Relaxed structures from a DFT study of these cases:
- an O vacancy with added 2 H near the interface of amorphous HfO2 on amorphous InGa3Zn2O8
- an O vacancy near the interface of amorphous HfO2 on amorphous InGa3Zn2O8

They can include metastable forms and reference structures, such as a clean host or a free molecule. Learned potentials proposed many of the starting structures, and made any amorphous part.

A periodic cell (Ga30H2Hf40In10O159Zn20, charge +2), relaxed in r2SCAN:
261
Lattice="11 0 0 0 11 0 0 0 25.96" pbc="T T T"
O 6.238 8.421 0.029
Ga 0.878 4.824 0.161
O 0.676 1.321 0.395
Ga 1.803 9.363 0.533
O 4.229 0.026 0.674
O 4.521 5.743 0.731
O 0.423 8.147 0.888
O 3.433 8.456 0.889
Zn 4.798 1.892 1.01
In 9.777 2.369 1.049
O 10.283 5.825 0.964
O 7.739 9.95 1.319
Zn 7.309 0.842 1.637
O 1.837 5.514 1.65
O 7.181 5.813 1.682
Zn 7.072 7.982 1.765
In 9.833 9.764 1.776
Zn 5.695 4.562 2.025
Ga 4.494 9.764 2.045
O 1.147 10.374 1.971
Ga 1.459 1.275 2.12
O 6.313 2.634 2.111
O 3.218 2.032 2.315
O 0.659 3.054 2.346
Ga 0.53 6.766 2.261
O 8.989 7.726 2.35
In 3.497 6.766 2.428
O 9.417 0.83 2.458
Ga 8.87 5.7 2.497
O 9.042 3.735 2.694
Zn 2.577 3.888 2.68
O 5.239 8.085 2.833
O 5.781 0.075 2.92
O 1.755 7.834 3.127
O 4.249 4.91 3.338
O 3.409 10.101 3.529
Zn 7.533 2.839 3.643
Ga 10.749 3.981 3.649
O 10.635 5.812 3.594
Zn 4.063 0.935 3.726
Ga 1.556 9.618 3.736
O 10.363 9.574 3.917
O 1.208 0.813 4.05
O 8.193 6.004 4.312
Ga 6.894 10.672 4.308
In 10.125 0.663 4.513
In 9.111 7.904 4.498
O 7.185 8.901 4.585
O 2.124 3.982 4.679
Ga 5.486 8.001 4.673
O 8.077 1.074 4.859
O 3.392 6.839 4.891
O 6.477 3.612 5.039
O 10.483 2.878 5.09
Ga 3.595 5.053 5.148
Ga 7.134 5.227 5.549
In 1.774 2.139 5.565
O 1.598 9.285 5.589
O 3.76 1.365 5.679
O 5.857 6.538 5.708
O 6.034 0.17 5.83
Ga 2.723 7.984 6.113
Zn 5.066 2.857 6.194
O 4.491 8.847 6.176
O 9.722 7.889 6.477
Ga 4.414 10.727 6.537
O 10.534 0.197 6.563
Ga 7.446 1.09 6.715
Zn 0.026 9.304 6.719
O 4.084 4.434 6.834
Ga 10.348 3.422 6.861
O 7.949 5.141 7.232
O 10.562 5.162 7.285
O 0.927 2.582 7.381
Zn 5.602 7.426 7.37
H 2.746 10.659 7.383
O 6.303 2.28 7.543
O 9.011 2.31 7.548
Ga 9.154 6.551 7.598
O 2.05 7.46 7.745
O 8.122 10.799 7.947
Ga 9.841 0.627 8.212
O 7.395 7.611 8.199
O 5.215 10.664 8.227
Zn 0.938 5.899 8.329
In 7.615 3.591 8.679
O 0.397 9.759 8.688
H 4.645 10.026 8.707
Ga 4.17 4.633 8.783
O 4.558 6.712 8.817
Ga 7.638 9.298 8.891
Ga 2.184 10.284 8.861
Zn 1.774 2.592 9.021
O 3.759 2.807 9.121
Zn 5.392 1.52 9.164
O 10.213 6.865 9.223
O 5.945 4.625 9.546
Ga 2.897 7.388 9.465
O 2.428 5.429 9.578
O 3.521 9.214 9.639
O 1.982 0.728 9.929
O 9.878 0.981 10.03
O 7.116 2.038 10.082
In 6.29 6.642 10.129
Ga 10.785 8.634 10.053
O 9.013 9.263 10.176
O 6.396 8.982 10.33
O 8.822 4.153 10.422
O 1.408 7.793 10.611
Ga 9.523 5.853 10.693
O 4.865 0.684 10.834
O 1.158 3.097 10.758
Ga 4.834 9.888 10.929
Ga 8.261 0.921 11.001
Zn 0.494 0.422 11.103
O 8.094 6.873 11.12
In 3.306 1.97 11.235
Ga 1.851 4.76 11.438
Zn 7.22 3.448 11.565
O 3.571 4.007 11.658
O 10.964 5.284 11.666
Ga 7.942 8.796 11.7
O 5.079 6.703 11.827
O 0.141 9.572 11.851
In 10.266 3.116 12.021
O 7.657 10.648 12.187
O 8.339 2.073 12.489
Ga 4.736 5.073 12.509
Ga 1.161 8.004 12.518
O 4.574 9.308 12.573
O 10.978 1.257 12.777
O 2.116 6.286 12.822
O 2.793 0.871 12.924
O 6.254 4.163 12.96
O 1.291 3.688 13.302
Zn 5.747 7.929 13.282
O 10.59 7.367 13.379
O 7.63 8.193 13.378
Zn 10.402 10.392 13.455
Zn 3.425 10.188 13.729
O 9.707 4.167 13.805
Hf 0.252 5.484 13.873
Hf 7.399 0.779 14.094
Hf 1.541 1.895 14.101
O 2.103 8.589 14.084
O 4.311 5.236 14.353
Zn 8.948 7.409 14.567
O 5.714 2.017 14.684
Hf 3.175 6.9 14.744
O 8.94 10.657 14.702
Hf 5.761 4.011 15.032
O 4.928 7.894 15.019
O 0.576 10.824 15.035
O 8.438 2.106 15.331
O 6.124 10.598 15.27
O 1.665 5.628 15.372
O 2.997 2.397 15.486
O 7.355 5.04 15.587
O 10.082 5.918 15.608
O 3.3 10.544 15.604
O 0.335 2.237 15.714
Hf 9.153 4.042 15.82
Hf 9.938 0.836 16.089
Hf 4.6 0.983 16.115
O 7.948 7.859 16.164
Hf 1.529 9.451 16.198
Hf 6.171 8.855 16.452
O 2.682 7.658 16.617
O 10.981 8.076 16.692
O 5.402 3.943 17.01
Hf 1.819 2.982 17.142
O 10.964 4.111 17.079
Hf 0.693 6.184 17.091
O 10.186 10.362 17.467
O 5.952 1.207 17.599
O 5.485 7.182 17.576
O 8.445 4.258 17.727
Hf 9.142 8.481 17.741
Hf 6.862 5.623 17.794
O 9.513 1.815 17.863
O 3.497 1.869 17.883
O 4.957 9.709 17.947
O 7.522 9.714 17.881
O 2.141 10.05 17.936
O 2.194 4.808 18.016
Hf 3.686 8.072 18.445
O 1.044 1.753 18.534
O 8.252 6.838 18.685
Hf 5.279 2.842 18.784
Hf 10.054 3.634 18.91
O 10.758 5.753 18.919
O 1.658 7.495 18.995
Hf 10.079 0.4 19.23
Hf 6.413 10.938 19.206
Hf 2.683 0.49 19.314
O 6.09 4.758 19.412
O 10.143 8.439 19.539
O 3.84 6.444 19.674
O 6.918 2.09 19.786
Hf 1.788 5.602 19.925
O 4.636 0.928 19.985
O 3.264 9.412 20.103
O 8.369 10.797 20.109
O 0.773 10.794 20.195
O 0.739 3.875 20.322
O 8.874 4.523 20.294
O 9.865 2.063 20.437
O 4.191 3.437 20.421
Hf 9.471 6.5 20.45
Hf 0.976 8.768 20.509
O 6.141 9.737 20.91
O 2.376 1.584 21.125
Hf 4.75 5.317 21.166
Hf 7.606 3.249 21.267
O 0.411 6.78 21.277
O 8.055 7.677 21.32
Hf 0.565 2.251 21.507
O 2.668 5.578 21.75
Hf 8.093 9.625 21.788
Hf 4.382 9.04 21.858
O 10.266 9.44 21.93
Hf 4.223 1.999 21.975
O 6.646 4.898 21.978
O 5.291 7.17 22.016
O 2.285 8.431 22.151
O 6.234 2.131 22.51
O 9.14 5.729 22.526
O 4.261 10.959 22.524
O 8.716 2.773 22.907
O 4.253 3.955 22.894
Hf 7.23 6.678 22.943
O 0.511 3.441 23.116
Hf 1.636 6.756 23.064
O 0.426 0.915 23.225
O 7.124 8.725 23.458
O 8.657 10.743 23.475
Hf 10.659 10.131 23.721
Hf 9.697 4.314 23.814
O 3.186 1.708 24.007
O 0.353 8.194 23.992
O 4.253 8.917 24.012
Hf 7.108 2.207 24.39
O 3.089 6.331 24.417
O 0.304 5.77 24.514
O 5.786 5.954 24.459
Hf 3.937 10.857 24.548
Hf 1.298 2.14 24.646
O 6.087 0.316 24.738
Hf 4.141 4.464 24.766
O 8.411 6.731 24.777
O 1.92 10.31 24.943
O 8.046 3.956 25.002
Hf 7.497 9.914 25.114
Hf 4.622 7.443 25.328
O 5.436 3.006 25.424
Hf 10.186 7.338 25.383
O 10.679 3.471 25.517
O 2.342 3.787 25.488
O 9.597 9.419 25.481
Zn 7.218 5.494 25.77
O 8.25 1.317 25.877

A periodic cell (Ga30H2Hf40In10O159Zn20, charge +2), relaxed in r2SCAN:
261
Lattice="11 0 0 0 11 0 0 0 25.96" pbc="T T T"
O 6.225 8.426 0.031
Ga 0.861 4.854 0.151
O 0.635 1.344 0.379
Ga 1.793 9.37 0.499
O 4.249 0.017 0.681
O 4.505 5.763 0.759
O 0.443 8.137 0.864
O 3.413 8.465 0.92
Zn 4.776 1.901 1.01
O 10.248 5.855 0.961
In 9.76 2.407 1.069
O 7.7 9.981 1.315
O 1.812 5.548 1.649
Zn 7.275 0.853 1.67
O 7.173 5.833 1.687
Zn 7.056 7.997 1.761
In 9.796 9.811 1.768
O 1.079 10.395 1.907
Zn 5.679 4.574 2.022
Ga 1.435 1.299 2.098
O 6.296 2.636 2.12
Ga 4.471 9.782 2.081
Ga 0.501 6.797 2.249
O 3.187 2.038 2.263
O 0.638 3.072 2.331
In 3.47 6.785 2.446
O 8.979 7.794 2.353
O 9.383 0.85 2.493
Ga 8.865 5.694 2.493
Zn 2.577 3.893 2.616
O 9.06 3.756 2.707
O 5.225 8.09 2.876
O 5.741 0.063 2.993
O 1.698 7.849 3.183
O 4.214 4.892 3.35
O 3.325 10.122 3.513
Zn 7.555 2.846 3.619
O 10.591 5.866 3.586
Ga 1.485 9.651 3.637
Ga 10.847 4.046 3.687
Zn 4.024 0.953 3.772
O 1.181 0.822 4.039
O 10.434 9.59 3.961
O 8.154 6.046 4.288
Ga 6.77 10.653 4.435
In 10.099 0.701 4.537
In 9.119 7.913 4.483
O 1.921 4.148 4.59
Ga 5.534 7.907 4.701
O 7.163 8.893 4.688
O 8.025 0.988 4.925
O 3.371 6.85 4.876
O 10.442 2.903 5.082
O 6.577 3.544 5.084
Ga 3.52 5.04 5.132
O 3.719 1.708 5.484
In 1.757 2.26 5.51
Ga 7.186 5.178 5.537
O 5.827 6.406 5.685
O 1.7 9.346 5.673
H 2.099 10.19 5.931
O 5.899 0.172 5.978
Zn 5.065 2.872 6.191
Ga 2.821 7.893 6.216
O 4.576 8.666 6.324
O 9.762 7.875 6.445
O 10.714 0.263 6.573
Ga 7.438 1.088 6.764
O 4.029 4.463 6.821
Zn 10.894 9.339 6.788
Ga 10.342 3.477 6.852
Ga 4.786 10.331 7.128
O 7.917 5.177 7.255
O 10.515 5.217 7.273
O 0.952 2.707 7.356
Zn 5.704 7.167 7.421
O 9.033 2.342 7.542
H 3.177 10.723 7.512
O 6.298 2.291 7.577
Ga 9.101 6.618 7.636
O 2.033 7.423 7.764
O 8.28 10.765 7.815
Ga 9.884 0.69 8.191
O 7.43 7.648 8.194
Zn 0.892 5.872 8.362
O 5.767 10.383 8.638
In 7.646 3.6 8.691
O 0.463 9.719 8.673
Ga 4.185 4.62 8.79
O 4.55 6.614 8.857
Ga 7.461 9.402 8.878
Zn 1.794 2.615 8.995
Ga 2.224 10.197 8.983
O 3.777 2.811 9.115
Zn 5.476 1.509 9.204
O 10.204 6.884 9.231
Ga 2.877 7.313 9.513
O 5.982 4.599 9.582
O 2.378 5.405 9.602
O 3.516 9.099 9.628
O 1.988 0.726 9.877
O 9.93 0.992 10.016
O 7.187 2.015 10.084
Ga 10.733 8.659 10.06
O 8.962 9.307 10.133
In 6.303 6.605 10.225
O 8.859 4.136 10.422
O 6.441 8.797 10.476
O 1.365 7.79 10.618
Ga 9.554 5.838 10.698
Ga 4.905 9.868 10.729
O 4.833 0.687 10.796
O 1.186 3.055 10.762
Ga 8.327 0.899 11.013
Zn 0.529 0.45 11.114
In 3.303 1.972 11.221
O 8.141 6.832 11.172
Ga 1.856 4.729 11.464
Zn 7.23 3.433 11.564
O 3.582 3.998 11.664
O 10.985 5.259 11.671
Ga 7.966 8.774 11.701
O 0.121 9.589 11.838
O 5.032 6.683 11.867
In 10.269 3.118 12.034
O 7.696 10.645 12.197
O 4.574 9.369 12.436
O 8.352 2.072 12.495
Ga 4.732 5.051 12.546
Ga 1.153 8.004 12.511
O 10.962 1.257 12.78
O 2.119 6.278 12.831
O 2.752 0.87 12.89
O 6.267 4.152 12.965
Zn 5.711 8.022 13.225
O 1.292 3.681 13.306
O 10.586 7.364 13.369
O 7.614 8.196 13.388
Zn 10.381 10.397 13.45
Zn 3.457 10.192 13.65
O 9.71 4.177 13.814
Hf 0.258 5.49 13.879
Hf 7.401 0.778 14.088
Hf 1.534 1.882 14.107
O 2.109 8.592 14.063
O 4.316 5.216 14.388
Zn 8.92 7.385 14.556
O 5.707 2.013 14.687
Hf 3.185 6.897 14.73
O 8.936 10.662 14.715
Hf 5.788 4.006 15.04
O 4.922 7.917 14.985
O 0.569 10.843 15.033
O 8.427 2.115 15.334
O 6.125 10.6 15.263
O 1.668 5.633 15.377
O 2.985 2.382 15.487
O 3.308 10.545 15.538
O 7.374 5.048 15.592
O 10.086 5.93 15.613
O 0.313 2.263 15.71
Hf 9.172 4.042 15.829
Hf 9.93 0.848 16.093
Hf 4.597 0.974 16.108
O 7.946 7.849 16.173
Hf 1.555 9.462 16.159
Hf 6.171 8.852 16.432
O 2.687 7.663 16.605
O 10.99 8.102 16.686
O 5.418 3.958 17.015
Hf 1.817 3 17.137
O 10.97 4.13 17.089
Hf 0.697 6.21 17.088
O 10.156 10.38 17.476
O 5.952 1.218 17.594
O 5.479 7.191 17.563
O 8.452 4.276 17.735
Hf 9.142 8.494 17.734
Hf 6.867 5.636 17.791
O 9.513 1.837 17.866
O 3.499 1.886 17.879
O 4.948 9.724 17.919
O 7.51 9.714 17.875
O 2.156 10.078 17.898
O 2.198 4.822 18.02
Hf 3.686 8.088 18.431
O 1.045 1.774 18.53
O 8.248 6.853 18.695
Hf 5.278 2.854 18.78
Hf 10.056 3.652 18.915
O 10.76 5.774 18.921
O 1.657 7.516 18.987
Hf 10.07 0.416 19.232
Hf 6.408 10.945 19.191
Hf 2.681 0.503 19.3
O 6.095 4.772 19.416
O 10.139 8.451 19.539
O 3.84 6.463 19.671
O 6.914 2.105 19.787
Hf 1.786 5.622 19.92
O 4.632 0.94 19.981
O 3.26 9.427 20.093
O 8.357 10.812 20.103
O 0.774 10.802 20.175
O 0.742 3.895 20.326
O 8.878 4.538 20.308
O 9.869 2.078 20.441
O 4.191 3.453 20.419
Hf 9.464 6.521 20.451
Hf 0.972 8.783 20.501
O 6.13 9.748 20.9
O 2.374 1.593 21.121
Hf 4.745 5.335 21.159
Hf 7.591 3.272 21.266
O 0.405 6.802 21.279
O 8.05 7.7 21.328
Hf 0.569 2.271 21.505
O 2.664 5.603 21.749
Hf 8.077 9.648 21.785
Hf 4.374 9.057 21.855
O 10.252 9.476 21.924
Hf 4.219 2.013 21.969
O 6.636 4.921 21.984
O 5.279 7.188 22.018
O 2.28 8.453 22.149
O 6.226 2.153 22.515
O 9.128 5.758 22.539
O 4.26 10.974 22.527
O 8.705 2.789 22.906
O 4.239 3.969 22.892
Hf 7.214 6.702 22.946
O 0.508 3.462 23.115
Hf 1.628 6.78 23.06
O 0.42 0.938 23.221
O 7.095 8.754 23.452
O 8.643 10.761 23.484
Hf 10.643 10.162 23.716
Hf 9.688 4.327 23.805
O 3.18 1.729 24.014
O 0.338 8.225 23.985
O 4.239 8.933 24.024
Hf 7.103 2.232 24.399
O 3.072 6.347 24.427
O 0.288 5.798 24.51
O 5.762 5.97 24.469
Hf 3.94 10.88 24.549
Hf 1.285 2.166 24.645
O 6.083 0.339 24.737
Hf 4.13 4.477 24.759
O 8.381 6.783 24.784
O 1.921 10.338 24.933
O 8.031 3.993 24.99
Hf 7.477 9.93 25.112
Hf 4.601 7.458 25.34
O 5.425 3.028 25.433
Hf 10.169 7.366 25.373
O 10.662 3.502 25.517
O 2.329 3.811 25.495
O 9.587 9.447 25.497
Zn 7.209 5.525 25.77
O 8.232 1.359 25.903

A periodic cell (Ga30H2Hf40In10O159Zn20, charge +3, net moment 1 μB), relaxed in r2SCAN:
261
Lattice="11 0 0 0 11 0 0 0 25.96" pbc="T T T"
O 6.249 8.422 0.017
Ga 0.889 4.836 0.167
O 0.695 1.336 0.396
Ga 1.81 9.38 0.536
O 4.236 0.036 0.669
O 4.519 5.746 0.707
O 0.43 8.161 0.889
O 3.44 8.467 0.88
Zn 4.811 1.899 1.025
O 10.293 5.835 0.955
In 9.795 2.382 1.059
O 7.75 9.956 1.304
Zn 7.328 0.849 1.644
O 1.845 5.528 1.652
O 7.183 5.826 1.68
Zn 7.077 7.996 1.767
In 9.84 9.772 1.781
Zn 5.706 4.572 2.036
Ga 4.499 9.778 2.047
O 1.149 10.388 1.971
Ga 1.469 1.287 2.127
O 6.326 2.646 2.105
O 3.227 2.042 2.318
O 0.663 3.067 2.344
Ga 0.535 6.781 2.265
O 8.995 7.733 2.347
In 3.499 6.781 2.43
O 9.416 0.838 2.458
Ga 8.87 5.71 2.504
O 9.047 3.747 2.694
Zn 2.585 3.899 2.683
O 5.241 8.097 2.827
O 5.789 0.087 2.916
O 1.759 7.853 3.122
O 4.254 4.929 3.331
O 3.412 10.115 3.527
Zn 7.54 2.846 3.648
O 10.636 5.824 3.591
Zn 4.068 0.946 3.734
Ga 10.755 3.993 3.653
Ga 1.557 9.634 3.74
O 10.363 9.585 3.917
O 1.209 0.824 4.051
O 8.192 6.014 4.314
Ga 6.894 10.685 4.312
In 10.124 0.674 4.517
In 9.111 7.915 4.5
O 7.185 8.912 4.574
O 2.133 3.989 4.676
Ga 5.487 8.016 4.672
O 8.075 1.089 4.859
O 3.38 6.846 4.889
O 6.47 3.624 5.033
O 10.485 2.888 5.09
Ga 3.6 5.065 5.149
Ga 7.127 5.238 5.547
In 1.777 2.148 5.568
O 1.593 9.298 5.591
O 3.762 1.371 5.683
O 5.848 6.547 5.702
O 6.037 0.174 5.837
Ga 2.715 7.993 6.111
Zn 5.065 2.866 6.194
O 4.485 8.854 6.173
O 9.711 7.901 6.481
Ga 4.415 10.732 6.541
O 10.524 0.207 6.565
Ga 7.447 1.1 6.72
Zn 0.019 9.315 6.717
O 4.085 4.443 6.836
Ga 10.343 3.427 6.862
O 7.929 5.155 7.236
O 10.544 5.17 7.286
O 0.925 2.594 7.38
Zn 5.586 7.426 7.369
H 2.741 10.671 7.389
O 6.296 2.287 7.545
O 9.006 2.317 7.553
Ga 9.139 6.561 7.598
O 2.035 7.474 7.744
O 8.115 10.81 7.958
Ga 9.837 0.629 8.221
O 7.374 7.622 8.209
O 5.213 10.66 8.233
Zn 0.923 5.912 8.318
In 7.606 3.6 8.677
O 0.376 9.782 8.691
H 4.635 10.027 8.712
Ga 4.165 4.643 8.783
O 4.543 6.714 8.82
Ga 7.614 9.31 8.897
Ga 2.17 10.296 8.861
Zn 1.763 2.601 9.023
O 3.751 2.817 9.125
Zn 5.385 1.519 9.162
O 10.192 6.876 9.224
Ga 2.878 7.398 9.464
O 5.939 4.631 9.562
O 2.408 5.442 9.577
O 3.505 9.221 9.641
O 1.972 0.739 9.935
O 9.867 0.997 10.041
Ga 10.762 8.648 10.048
O 7.103 2.047 10.082
In 6.28 6.654 10.128
O 8.991 9.273 10.183
O 6.378 8.988 10.346
O 8.807 4.164 10.432
O 1.385 7.809 10.611
Ga 9.505 5.868 10.693
O 4.861 0.687 10.841
O 1.133 3.11 10.754
Ga 4.811 9.89 10.936
Ga 8.243 0.926 10.998
Zn 0.485 0.435 11.11
O 8.077 6.882 11.142
In 3.304 1.98 11.225
Ga 1.833 4.774 11.416
Zn 7.19 3.461 11.556
O 3.547 4.018 11.656
O 10.951 5.298 11.664
Ga 7.922 8.801 11.709
O 5.072 6.705 11.833
O 0.117 9.587 11.855
In 10.242 3.123 11.997
O 7.649 10.657 12.194
O 8.31 2.081 12.493
Ga 4.72 5.075 12.504
Ga 1.129 8.021 12.515
O 4.529 9.302 12.577
O 10.956 1.277 12.785
O 2.095 6.309 12.822
O 2.774 0.889 12.914
O 6.221 4.141 12.972
O 1.281 3.703 13.304
Zn 5.717 7.933 13.281
O 10.56 7.376 13.382
O 7.598 8.215 13.399
Zn 10.35 10.41 13.439
Zn 3.384 10.206 13.718
O 9.689 4.17 13.799
Hf 0.233 5.49 13.853
Hf 7.381 0.813 14.077
Hf 1.531 1.917 14.089
O 2.061 8.602 14.098
O 4.279 5.243 14.348
Zn 8.918 7.416 14.566
O 5.689 2.013 14.717
Hf 3.147 6.909 14.73
O 8.896 10.672 14.708
Hf 5.712 4.008 15.035
O 4.911 7.889 15.034
O 0.518 10.81 15.026
O 8.425 2.127 15.327
O 6.096 10.603 15.253
O 1.646 5.631 15.359
O 2.991 2.396 15.499
O 7.316 5.056 15.573
O 10.061 5.925 15.6
O 3.234 10.559 15.594
O 0.344 2.216 15.725
Hf 9.107 4.062 15.797
Hf 9.915 0.843 16.08
Hf 4.59 0.942 16.146
O 7.917 7.82 16.199
Hf 1.482 9.459 16.178
Hf 6.168 8.889 16.416
O 2.635 7.671 16.608
O 10.95 8.068 16.716
O 5.382 4.012 17.024
Hf 1.804 2.962 17.134
O 10.933 4.106 17.071
Hf 0.655 6.17 17.051
O 10.182 10.369 17.465
O 5.977 1.268 17.598
O 5.433 7.274 17.631
O 8.407 4.292 17.721
Hf 6.849 5.684 17.762
Hf 9.123 8.49 17.762
O 4.907 9.848 17.823
O 9.497 1.827 17.862
O 3.496 1.877 17.897
O 7.497 9.73 17.876
O 2.161 9.993 17.948
O 2.176 4.804 18.006
Hf 3.649 8.236 18.372
O 1.038 1.713 18.524
O 8.242 6.853 18.701
Hf 5.278 2.882 18.772
Hf 10.008 3.642 18.894
O 10.762 5.762 18.918
O 1.729 7.493 19.081
Hf 6.446 0.002 19.203
Hf 10.111 0.421 19.217
Hf 2.701 0.493 19.325
O 6.033 4.856 19.396
O 10.157 8.43 19.544
O 3.92 6.485 19.618
O 6.929 2.136 19.785
Hf 1.735 5.547 19.891
O 4.656 0.954 19.986
O 3.324 9.448 20.105
O 8.395 10.816 20.096
O 0.79 10.799 20.208
O 0.712 3.861 20.319
O 8.853 4.537 20.286
O 9.848 2.076 20.443
O 4.193 3.457 20.414
Hf 9.47 6.501 20.466
Hf 0.966 8.776 20.539
O 6.166 9.766 20.889
O 2.384 1.602 21.114
Hf 4.825 5.297 21.191
Hf 7.663 3.216 21.305
O 0.412 6.755 21.298
O 8.075 7.688 21.327
Hf 0.559 2.231 21.523
O 2.765 5.714 21.628
Hf 8.11 9.639 21.782
Hf 4.428 9.061 21.86
O 10.289 9.434 21.937
Hf 4.236 2.01 21.976
O 6.687 4.878 21.989
O 5.322 7.177 21.99
O 2.294 8.464 22.147
O 6.25 2.149 22.517
O 9.148 5.727 22.529
O 4.289 10.977 22.522
O 8.762 2.749 22.937
O 4.246 3.991 22.876
Hf 7.249 6.69 22.954
O 0.544 3.454 23.104
Hf 1.643 6.796 23.062
O 0.433 0.926 23.228
O 7.12 8.742 23.439
O 8.676 10.744 23.467
Hf 10.677 10.139 23.733
Hf 9.72 4.322 23.824
O 3.203 1.723 23.994
O 0.389 8.204 23.999
O 4.265 8.93 24.004
Hf 7.12 2.218 24.413
O 5.799 5.968 24.446
O 3.105 6.337 24.379
O 0.318 5.781 24.506
Hf 3.949 10.869 24.55
O 6.104 0.323 24.74
Hf 1.317 2.152 24.652
Hf 4.154 4.477 24.778
O 8.421 6.762 24.776
O 1.928 10.327 24.94
O 8.055 3.982 24.99
Hf 7.509 9.918 25.11
Hf 4.629 7.455 25.328
O 5.442 3.014 25.419
Hf 10.202 7.345 25.389
O 10.696 3.48 25.515
O 2.355 3.802 25.486
O 9.614 9.426 25.472
Zn 7.228 5.516 25.77
O 8.267 1.336 25.881
